Relaxed point defects in LuNbO4 (C2/c)

Each is one defect in a periodic cell, named by the atoms that it adds and removes. Nearby atoms may have rearranged, and its site needn't be the most stable one. Unless it was free, the lattice is the bulk crystal's, which may come from another functional.

One interstitial Ni atom (Lu10Nb10NiO40, charge +2, atomic moments summing to 1.9 μB), loosely relaxed in r2SCAN:
61
Lattice="7.1217 5.4164 3.7574 7.1217 -5.4164 3.7574 3.291 5.4164 -7.4856" pbc="T T T"
O 4.089 5.083 -6.404
O 5.732 3.041 -4.927
O 6.135 5.711 -4.85
Lu 7.738 4.016 -4.686
Nb 4.238 4.181 -4.701
O 2.75 3.068 -4.413
O 7.552 2.353 -3.064
O 11.043 7.75 -3.081
O 11.467 5.059 -2.941
Nb 6.056 1.25 -2.821
Lu 9.558 1.362 -2.796
Nb 9.558 6.634 -2.795
O 7.651 5.058 -2.65
O 4.584 2.358 -2.487
O 11.564 2.353 -2.526
O 8.074 7.75 -2.509
O 6.203 0.412 -1.07
O 9.375 3.022 -1.15
O 9.726 5.724 -1.094
Nb 7.923 4.186 -0.952
Lu 7.844 -1.384 -0.933
Lu 4.351 4.037 -0.933
Lu 11.38 4.015 -0.905
Nb 14.88 4.182 -0.892
O 9.439 0.297 -0.829
O 2.501 0.411 -0.794
O 13.387 3.041 -0.667
O 12.984 5.711 -0.743
O 6.398 3.175 -0.584
O 4.12 2.356 0.621
O 11.5 -0.355 0.757
O 4.582 -0.243 0.849
Lu 13.263 1.345 0.817
O 11.162 2.264 0.767
O 7.976 5.112 0.767
O 15.027 5.083 0.811
Nb 9.604 1.142 0.878
Lu 9.661 6.859 0.917
Nb 2.647 1.25 0.957
Lu 6.164 1.442 0.977
O 11.245 5.176 1.045
O 7.848 -0.304 1.126
O 8.23 2.335 1.278
O 9.427 -2.242 2.477
O 5.954 3.067 2.548
O 12.886 3.237 2.473
O 10.015 0.507 2.726
Nb 7.903 -1.229 2.846
Ni 11.474 1.918 2.826
Lu 7.982 4.032 2.826
Nb 11.474 4.512 2.826
O 12.931 0.507 2.924
O 6.452 -2.393 3.043
O 6.1 0.309 2.99
O 10.061 3.237 3.178
O 14.716 2.336 4.374
Nb 13.344 1.141 4.772
Lu 9.685 1.345 4.834
O 11.447 -0.356 4.892
O 11.786 2.264 4.884
O 13.508 0.296 6.48

One interstitial Ni atom (Lu10Nb10NiO40, charge +4), loosely relaxed in r2SCAN:
61
Lattice="7.1217 5.4164 3.7574 7.1217 -5.4164 3.7574 3.291 5.4164 -7.4856" pbc="T T T"
O 4.128 5.07 -6.392
O 5.776 2.981 -4.878
O 6.11 5.69 -4.843
Nb 4.266 4.141 -4.7
Lu 7.719 4.039 -4.647
O 2.763 3.025 -4.48
O 11.081 7.741 -3.094
O 7.606 2.379 -2.957
O 11.525 5.013 -3.023
Nb 6.078 1.275 -2.862
Lu 9.562 1.309 -2.8
Nb 9.561 6.665 -2.803
O 11.517 2.38 -2.644
O 7.595 5.009 -2.58
O 4.612 2.369 -2.483
O 8.041 7.741 -2.502
O 9.746 5.667 -1.157
O 6.181 0.417 -1.071
Lu 7.852 -1.399 -0.95
O 9.461 2.891 -0.954
Lu 11.403 4.04 -0.959
O 9.405 0.26 -0.856
Lu 4.357 4.074 -0.934
Nb 7.96 4.097 -0.934
Nb 14.858 4.136 -0.899
O 2.531 0.421 -0.802
O 13.008 5.691 -0.757
O 13.345 2.983 -0.714
O 6.381 3.211 -0.545
O 4.098 2.376 0.625
O 11.454 -0.374 0.735
O 7.899 5.159 0.704
Nb 9.548 1.187 0.794
Lu 13.274 1.304 0.804
O 14.995 5.07 0.789
O 4.562 -0.188 0.894
Lu 9.696 6.876 0.864
Nb 2.633 1.273 0.988
Lu 6.136 1.457 1.02
O 11.221 2.208 0.959
O 11.263 5.223 0.989
O 7.936 -0.261 1.182
O 8.192 2.358 1.286
O 9.455 -2.206 2.434
O 5.951 3.02 2.613
O 12.801 3.274 2.556
O 10.145 0.689 2.736
O 6.37 -2.529 2.837
Nb 7.874 -1.325 2.82
Ni 11.477 2.005 2.824
Lu 7.983 4.015 2.836
Nb 11.477 4.707 2.82
O 12.81 0.692 2.912
O 6.082 0.249 3.038
O 10.154 3.275 3.091
O 14.763 2.363 4.361
O 11.733 2.21 4.69
Lu 9.679 1.306 4.84
O 11.5 -0.373 4.912
Nb 13.408 1.19 4.855
O 13.555 0.258 6.501

One interstitial Ni atom (Lu10Nb10NiO40, charge +1, atomic moments summing to 1 μB), loosely relaxed in r2SCAN:
61
Lattice="7.1217 5.4164 3.7574 7.1217 -5.4164 3.7574 3.291 5.4164 -7.4856" pbc="T T T"
O 4.073 5.115 -6.352
O 5.735 3.088 -4.939
O 6.133 5.757 -4.788
Lu 7.77 4.05 -4.651
Nb 4.265 4.205 -4.655
O 2.785 3.107 -4.33
O 7.547 2.324 -3.13
O 11.459 5.111 -2.955
O 11.032 7.768 -3.029
Nb 6.099 1.209 -2.814
Lu 9.587 1.395 -2.804
Nb 9.548 6.633 -2.803
O 7.671 5.125 -2.672
O 4.613 2.296 -2.459
O 11.626 2.356 -2.535
O 8.08 7.765 -2.486
O 9.346 3.126 -1.398
O 6.212 0.321 -1.084
O 9.734 5.781 -1.084
Lu 11.425 4.039 -1.032
Nb 7.9 4.264 -0.954
Lu 7.859 -1.406 -0.933
Lu 4.401 4.017 -0.895
Nb 14.884 4.198 -0.903
O 9.457 0.312 -0.801
O 12.966 5.74 -0.752
O 2.523 0.366 -0.726
O 6.037 5.741 -0.735
O 6.471 3.099 -0.603
O 13.41 3.07 -0.623
O 11.104 2.287 0.597
O 4.174 2.355 0.658
O 11.543 -0.339 0.835
O 15.066 5.085 0.803
O 4.588 -0.29 0.861
Lu 6.199 1.403 0.949
O 8.211 4.983 0.871
Nb 9.684 1.033 0.963
Nb 2.701 1.229 0.984
Lu 13.176 1.398 0.983
Ni 9.687 3.651 1.009
Lu 9.685 6.838 0.971
O 7.829 -0.344 1.097
O 11.177 4.99 1.081
O 8.26 2.285 1.312
O 9.47 -2.308 2.502
O 5.954 3.078 2.545
O 12.911 3.097 2.525
O 9.905 0.31 2.728
Nb 7.987 -1.213 2.832
Nb 11.497 4.269 2.906
O 6.12 0.338 2.966
Lu 7.921 4.049 2.976
O 6.514 -2.339 3.084
O 10.021 3.124 3.256
O 14.762 2.285 4.378
Nb 13.262 1.224 4.743
Lu 9.778 1.398 4.724
O 11.42 -0.319 4.88
O 11.811 2.349 5.027
O 13.517 0.329 6.433

One interstitial Ni atom (Lu10Nb10NiO40, charge +3, atomic moments summing to 1 μB), loosely relaxed in r2SCAN:
61
Lattice="7.1217 5.4164 3.7574 7.1217 -5.4164 3.7574 3.291 5.4164 -7.4856" pbc="T T T"
O 4.108 5.06 -6.404
O 5.734 3.005 -4.895
O 6.12 5.683 -4.846
Lu 7.728 3.997 -4.662
Nb 4.237 4.151 -4.704
O 2.745 3.03 -4.44
O 11.067 7.738 -3.086
O 7.564 2.344 -3.022
O 11.514 5.032 -2.98
Nb 6.063 1.237 -2.835
Lu 9.561 1.333 -2.796
Nb 9.561 6.641 -2.795
O 11.559 2.344 -2.57
O 7.609 5.032 -2.611
O 4.593 2.338 -2.481
O 8.056 7.738 -2.505
O 6.185 0.369 -1.065
O 9.405 2.958 -1.109
O 9.741 5.686 -1.125
Lu 7.839 -1.414 -0.923
Lu 4.355 4.025 -0.933
Lu 11.396 3.997 -0.93
Nb 7.944 4.131 -0.95
Nb 14.887 4.152 -0.888
O 9.414 0.261 -0.847
O 2.526 0.367 -0.798
O 13.392 3.005 -0.7
O 13.003 5.683 -0.746
O 6.39 3.175 -0.568
O 4.117 2.336 0.615
O 11.455 -0.376 0.748
O 11.19 2.244 0.737
O 7.937 5.117 0.733
Nb 9.615 1.157 0.816
Lu 13.263 1.324 0.797
O 15.014 5.061 0.812
O 4.574 -0.237 0.876
Lu 9.667 6.848 0.895
Nb 2.647 1.237 0.971
Lu 6.167 1.431 1
O 11.26 5.181 1.018
O 7.893 -0.3 1.16
O 8.236 2.33 1.268
O 9.442 -2.242 2.46
O 12.809 3.192 2.529
O 5.966 3.03 2.575
O 10.121 0.608 2.74
Nb 7.889 -1.285 2.844
Ni 11.477 1.907 2.826
Lu 7.993 4.001 2.816
Nb 11.477 4.598 2.826
O 12.832 0.609 2.911
O 6.428 -2.459 3.001
O 6.09 0.27 3.02
O 10.146 3.192 3.121
O 14.719 2.33 4.384
Nb 13.34 1.156 4.835
O 11.498 -0.378 4.901
Lu 9.69 1.323 4.854
O 11.764 2.242 4.914
O 13.54 0.26 6.498

One interstitial Ni atom (Lu24Nb24NiO96), loosely relaxed in r2SCAN:
145
Lattice="0.3237 -5.4164 11.2372 -7.0138 10.8328 -0.0117 -7.0138 -10.8328 -0.0117" pbc="T T T"
O -6.403 -3.09 0.597
O -2.891 2.318 0.609
O -9.901 2.352 0.614
O -6.412 7.742 0.636
O -5.965 -5.747 0.773
O -2.472 -0.339 0.784
O -5.972 5.079 0.783
Lu -7.862 -9.434 0.927
Nb -7.863 -4.227 0.916
Lu -11.369 -4.02 0.932
Lu -4.361 -4.023 0.923
O -9.485 -0.282 0.856
Nb -11.357 1.21 0.944
Nb -4.363 1.195 0.917
Lu -7.872 1.397 0.933
Nb -7.872 6.603 0.922
O -9.747 -5.75 1.064
O -13.261 -0.317 1.087
O -6.265 -0.334 1.052
O -9.753 5.085 1.056
O -5.821 -8.497 1.236
O -2.321 -3.099 1.246
O -5.827 2.326 1.225
O -9.315 -3.096 1.258
O -8.085 -7.728 2.457
O -11.606 -2.324 2.504
O -4.596 -2.321 2.476
O -8.093 3.101 2.472
O -7.655 -5.076 2.643
O -4.174 0.332 2.636
O -7.674 5.753 2.648
O -11.201 0.345 2.675
Lu -6.05 -6.805 2.789
Nb -9.559 -6.616 2.776
Lu -9.57 -1.378 2.809
Lu -2.552 -1.393 2.792
Nb -13.07 -1.192 2.806
Nb -6.064 -1.193 2.78
Lu -6.054 4.024 2.8
Nb -9.562 4.225 2.783
O -7.946 -10.495 2.938
O -11.461 -5.083 2.938
O -4.438 -5.078 2.941
O -7.942 0.34 2.947
O -4.01 -7.74 3.113
O -7.526 -2.316 3.116
O -0.515 -2.315 3.135
O -4.014 3.093 3.085
O -6.279 -8.521 4.341
O -6.287 2.302 4.317
O -9.795 -3.093 4.362
O -2.788 -3.094 4.36
O -5.865 -11.177 4.544
O -2.361 -5.756 4.524
O -9.367 -5.742 4.496
O -5.871 -0.351 4.508
Lu -4.242 1.375 4.646
Nb -7.74 -9.654 4.664
Nb -11.267 -4.218 4.657
Nb -4.249 -4.228 4.671
Lu -7.756 -4.021 4.654
Nb -7.746 1.187 4.672
Lu -11.254 1.391 4.673
Lu -7.76 6.802 4.665
O -6.139 -5.758 4.813
O -9.64 -0.336 4.821
O -2.62 -0.348 4.803
O -6.156 5.076 4.816
O -9.205 -8.513 4.919
O -12.735 -3.098 4.983
O -5.718 -3.104 4.985
O -9.212 2.32 4.981
O -4.48 3.102 6.106
O -4.466 -7.737 6.23
O -7.988 -2.333 6.236
O -0.974 -2.336 6.235
O -7.566 -10.513 6.395
Lu -9.421 -6.826 6.446
O -11.087 -5.08 6.38
O -4.056 -5.085 6.399
O -7.548 0.332 6.402
Lu -2.423 -6.81 6.541
Nb -5.928 -6.606 6.538
Lu -5.946 -1.394 6.524
Nb -9.45 -1.196 6.544
Nb -2.447 -1.216 6.523
Nb -5.92 4.233 6.542
Lu -5.947 -12.229 6.552
O -4.357 0.3 6.621
O -7.851 -5.08 6.679
O -11.338 0.336 6.686
O -7.856 5.757 6.68
O -7.384 -7.743 6.827
O -7.387 3.1 6.847
O -10.919 -2.321 6.862
O -3.911 -2.344 6.852
O -9.613 -8.665 7.9
O -13.202 -3.084 8.095
O -6.178 -3.091 8.101
O -9.667 2.313 8.087
O -5.773 -5.742 8.272
O -2.275 -0.393 8.27
O -9.247 -0.344 8.268
O -5.816 5.12 8.284
Nb -4.126 -9.636 8.419
Lu -7.62 -9.465 8.4
Nb -7.636 -4.219 8.388
Nb -0.63 -4.232 8.42
Lu -11.167 -4.024 8.41
Lu -4.131 -4.033 8.413
Nb -4.132 1.059 8.402
Lu -7.623 1.401 8.41
O -9.628 -5.821 8.51
O -6.021 -11.17 8.561
O -2.53 -5.766 8.562
O -5.99 -0.331 8.562
O -5.596 -8.506 8.724
Ni -10.895 -7.405 8.714
O -9.118 -3.126 8.73
O -2.104 -3.115 8.749
O -5.591 2.329 8.749
O -7.899 -7.745 9.947
O -11.379 -2.307 9.953
O -4.376 -2.325 9.972
O -7.89 3.094 9.978
O -3.936 -10.488 10.144
O -7.522 -5.096 10.131
O -0.463 -5.073 10.168
O -3.919 0.327 10.177
Nb -5.838 -12.026 10.289
Lu -5.844 -6.81 10.278
Nb -2.34 -6.607 10.294
Nb -9.288 -6.548 10.332
Lu -9.343 -1.388 10.281
Lu -2.329 -1.404 10.298
Nb -5.838 -1.198 10.302
O -7.732 -10.5 10.422
O -4.234 -5.081 10.429
O -7.714 0.334 10.424
Lu -5.892 4.062 10.368
O -11.223 -5.038 10.45
O -7.303 -13.152 10.604
O -3.808 -7.734 10.604
O -7.305 -2.326 10.59
O -10.81 -7.684 10.758
